Relaxed structures: Fm-3m PtIn2(111) on Fm-3m TiN(100)

6 cells of PtIn2(111) on 12 of TiN(100), with [10-1] along [011]; the film is strained by +4.2% and −2.7% in the plane and −0.4% along its normal. The learned potential PET-MAD placed the film on the substrate, for up to three pairs of terminations. DFT then relaxed up to 6 Å on each side of the interface, with the rest of the substrate held and the rest of the film rigid, and the same atoms of each slab alone.

The interface (48 In, 72 N, 24 Pt and 72 Ti atoms), relaxed in r2SCAN+rVV10:
216
Lattice="-8.9787 0 0 -2.9929 -11.9716 0 0 0 40.32" pbc="T T F"
N -8.977 -8.979 7.286
N -5.984 -8.979 7.286
N -2.992 -8.979 7.286
N -8.977 -5.986 7.286
N -5.984 -5.986 7.286
N -2.992 -5.986 7.286
N -8.977 -2.993 7.286
N -5.984 -2.993 7.286
N -2.992 -2.993 7.286
N -8.977 0 7.286
N -5.984 0 7.286
N -2.991 0 7.286
Ti -10.475 -10.478 7.469
Ti -7.482 -10.478 7.469
Ti -4.489 -10.478 7.469
Ti -10.475 -7.485 7.469
Ti -7.482 -7.485 7.469
Ti -4.489 -7.485 7.469
Ti -7.482 -4.492 7.469
Ti -4.489 -4.492 7.469
Ti -1.496 -4.492 7.469
Ti -7.482 -1.499 7.469
Ti -4.489 -1.499 7.469
Ti -1.496 -1.499 7.469
N -10.475 -10.477 9.45
N -7.483 -10.477 9.45
N -4.49 -10.477 9.45
N -10.475 -7.484 9.45
N -7.483 -7.484 9.45
N -4.49 -7.484 9.45
N -7.483 -4.491 9.45
N -4.49 -4.491 9.45
N -1.497 -4.491 9.45
N -7.482 -1.498 9.45
N -4.49 -1.498 9.45
N -1.497 -1.498 9.45
Ti -8.981 -8.981 9.47
Ti -5.988 -8.981 9.47
Ti -2.995 -8.981 9.47
Ti -8.981 -5.988 9.47
Ti -5.988 -5.988 9.47
Ti -2.995 -5.988 9.47
Ti -8.981 -2.995 9.47
Ti -5.988 -2.995 9.47
Ti -2.995 -2.995 9.47
Ti -5.988 -0.002 9.47
Ti -2.995 -0.002 9.47
Ti -0.002 -0.002 9.47
Ti -10.478 -10.475 11.55
Ti -7.485 -10.475 11.55
Ti -4.492 -10.475 11.55
Ti -10.478 -7.482 11.55
Ti -7.485 -7.482 11.55
Ti -4.492 -7.482 11.55
Ti -7.485 -4.49 11.55
Ti -4.492 -4.49 11.55
Ti -1.499 -4.49 11.55
Ti -7.485 -1.497 11.55
Ti -4.492 -1.497 11.55
Ti -1.499 -1.497 11.55
N -8.979 -8.98 11.579
N -5.986 -8.98 11.579
N -2.993 -8.98 11.579
N -8.979 -5.987 11.579
N -5.986 -5.987 11.579
N -2.993 -5.987 11.579
N -8.979 -2.994 11.579
N -5.986 -2.994 11.579
N -2.993 -2.994 11.579
N -5.986 -0.001 11.579
N -2.993 -0.001 11.579
N -0.001 -0.001 11.579
N -10.477 -7.485 13.645
N -7.484 -7.482 13.639
N -4.492 -7.485 13.641
N -4.492 -4.486 13.647
N -1.499 -4.486 13.647
N -10.477 -10.477 13.661
N -7.484 -10.48 13.659
N -4.49 -10.479 13.662
Ti -8.98 -8.984 13.693
Ti -5.987 -8.988 13.692
Ti -2.997 -8.983 13.702
Ti -8.98 -5.985 13.691
Ti -5.988 -5.987 13.694
Ti -2.995 -5.986 13.684
N -7.484 -4.487 13.656
Ti -8.98 -2.988 13.704
Ti -5.987 -2.989 13.706
Ti -2.995 -2.986 13.711
N -7.484 -1.497 13.664
N -4.491 -1.495 13.673
N -1.499 -1.494 13.669
Ti -5.985 -0.003 13.71
Ti -2.994 0.001 13.713
Ti -0.004 -0.001 13.706
Ti -7.486 -7.489 15.742
Ti -4.488 -7.491 15.747
N -2.993 -11.969 15.828
Ti -10.474 -10.468 15.795
Ti -7.481 -10.484 15.783
Ti -4.499 -10.477 15.8
N -8.981 -8.98 15.801
N -5.988 -8.984 15.793
N -2.997 -8.981 15.829
Ti -10.482 -7.487 15.756
N -8.981 -5.987 15.797
N -5.99 -5.985 15.796
N -2.996 -5.989 15.78
Ti -7.487 -4.481 15.777
Ti -4.488 -4.494 15.762
Ti -1.501 -4.495 15.759
N -8.982 -2.991 15.821
N -5.987 -2.992 15.825
N -2.996 -2.988 15.823
Ti -7.484 -1.493 15.799
Ti -4.497 -1.482 15.823
Ti -1.493 -1.489 15.816
N -5.991 0.001 15.838
N -2.993 -0.002 15.864
Ti -8.94 -8.941 17.822
Ti -6.02 -8.943 17.808
N -7.482 -7.479 17.838
Ti -9.004 -5.997 17.806
Ti -5.968 -5.998 17.792
Ti -2.998 -6.013 17.797
Ti -2.987 -3.036 17.82
Ti -11.943 -11.946 17.859
Ti -9.015 -11.945 17.877
Ti -5.977 -11.947 17.936
N -10.483 -10.466 17.92
N -7.493 -10.464 17.901
N -4.476 -10.467 17.922
Ti -3.013 -8.949 17.865
N -10.471 -7.459 17.873
N -4.506 -7.467 17.874
N -7.484 -4.497 17.924
N -4.491 -4.5 17.852
N -1.502 -4.501 17.857
Ti -8.985 -3.029 17.852
Ti -5.994 -3.03 17.86
N -7.482 -1.519 17.883
N -1.507 -1.514 17.933
N -4.486 -1.511 17.968
In -7.545 -5.288 20.434
In -5.011 -1.366 20.396
In -0.636 -1.377 20.432
In -10.107 -9.39 20.457
In -5.511 -9.414 20.577
In -3.066 -5.361 20.621
Pt -7.776 -8.016 21.074
Pt -3.261 -8.028 21.244
Pt -9.734 -3.98 21.199
Pt -5.296 -3.972 21.183
Pt -7.251 -0.04 21.162
Pt -2.796 -0.035 21.246
In -7.979 -10.649 22.108
In -9.897 -6.653 22.127
In -5.478 -6.646 22.109
In -2.974 -2.658 22.123
In -7.465 -2.636 22.111
In -3.436 -10.692 22.154
In -7.694 -8.02 23.885
In -5.203 -4.038 23.948
In -7.201 -0.039 23.938
In -3.214 -8.013 23.964
In -9.706 -4.035 23.954
In -2.719 -0.038 23.985
Pt -7.926 -10.638 24.844
Pt -7.415 -2.675 24.843
Pt -3.416 -10.655 24.879
Pt -9.892 -6.675 24.864
Pt -5.437 -6.671 24.86
Pt -2.928 -2.677 24.867
In -10.127 -9.303 25.772
In -5.638 -9.303 25.772
In -7.633 -5.312 25.772
In -3.143 -5.312 25.772
In -5.139 -1.321 25.772
In -0.649 -1.321 25.772
In -7.89 -10.668 27.615
In -3.4 -10.668 27.615
In -9.885 -6.678 27.615
In -5.396 -6.678 27.615
In -7.391 -2.687 27.615
In -2.901 -2.687 27.615
Pt -10.087 -9.32 28.529
Pt -5.598 -9.32 28.529
Pt -7.593 -5.329 28.529
Pt -3.104 -5.329 28.529
Pt -5.099 -1.339 28.529
Pt -0.61 -1.339 28.529
In -10.292 -11.961 29.434
In -5.803 -11.961 29.434
In -7.798 -7.97 29.434
In -3.309 -7.97 29.434
In -9.794 -3.98 29.434
In -5.304 -3.98 29.434
In -10.051 -9.337 31.279
In -5.562 -9.337 31.279
In -7.557 -5.347 31.279
In -3.068 -5.347 31.279
In -5.063 -1.356 31.279
In -0.574 -1.356 31.279
Pt -7.75 -7.996 32.185
Pt -3.261 -7.996 32.185
Pt -9.745 -4.005 32.185
Pt -5.256 -4.005 32.185
Pt -7.251 -0.015 32.185
Pt -2.762 -0.015 32.185
In -7.946 -10.641 33.006
In -3.456 -10.641 33.006
In -9.941 -6.65 33.006
In -5.452 -6.65 33.006
In -7.447 -2.659 33.006
In -2.958 -2.659 33.006

The strained slab of Fm-3m PtIn2(111) alone (48 In and 24 Pt atoms), relaxed in r2SCAN+rVV10:
72
Lattice="-8.9787 0 0 -2.9929 -11.9716 0 0 0 25.92" pbc="T T F"
In -10.047 -9.358 6.633
In -5.558 -9.358 6.633
In -7.553 -5.368 6.633
In -3.064 -5.368 6.633
In -5.059 -1.377 6.633
In -0.57 -1.377 6.633
Pt -7.75 -8.006 7.484
Pt -3.26 -8.006 7.484
Pt -9.745 -4.015 7.484
Pt -5.256 -4.015 7.484
Pt -7.251 -0.025 7.484
Pt -2.762 -0.025 7.484
In -7.948 -10.647 8.37
In -3.459 -10.647 8.37
In -9.944 -6.656 8.37
In -5.454 -6.656 8.37
In -7.449 -2.666 8.37
In -2.96 -2.666 8.37
In -7.688 -8.033 10.222
In -3.198 -8.033 10.222
In -9.683 -4.042 10.222
In -5.193 -4.042 10.222
In -7.189 -0.052 10.222
In -2.699 -0.052 10.222
Pt -7.897 -10.676 11.112
Pt -3.408 -10.676 11.112
Pt -9.893 -6.686 11.112
Pt -5.403 -6.686 11.112
Pt -7.399 -2.695 11.112
Pt -2.909 -2.695 11.112
In -10.109 -9.322 12.031
In -5.62 -9.322 12.031
In -7.615 -5.332 12.031
In -3.126 -5.332 12.031
In -5.121 -1.341 12.031
In -0.632 -1.341 12.031
In -7.872 -10.688 13.875
In -3.383 -10.688 13.875
In -9.867 -6.698 13.875
In -5.378 -6.698 13.875
In -7.373 -2.707 13.875
In -2.884 -2.707 13.875
Pt -10.07 -9.339 14.788
Pt -5.581 -9.339 14.788
Pt -7.576 -5.349 14.788
Pt -3.086 -5.349 14.788
Pt -5.082 -1.358 14.788
Pt -0.592 -1.358 14.788
In -7.781 -7.99 15.693
In -3.291 -7.99 15.693
In -9.776 -3.999 15.693
In -5.287 -3.999 15.693
In -7.282 -0.009 15.693
In -2.793 -0.009 15.693
In -10.034 -9.357 17.538
In -5.544 -9.357 17.538
In -7.54 -5.366 17.538
In -3.05 -5.366 17.538
In -5.045 -1.376 17.538
In -0.556 -1.376 17.538
Pt -7.733 -8.016 18.444
Pt -3.243 -8.016 18.444
Pt -9.728 -4.025 18.444
Pt -5.239 -4.025 18.444
Pt -7.234 -0.035 18.444
Pt -2.744 -0.035 18.444
In -7.928 -10.66 19.265
In -3.439 -10.66 19.265
In -9.923 -6.67 19.265
In -5.434 -6.67 19.265
In -7.429 -2.679 19.265
In -2.94 -2.679 19.265
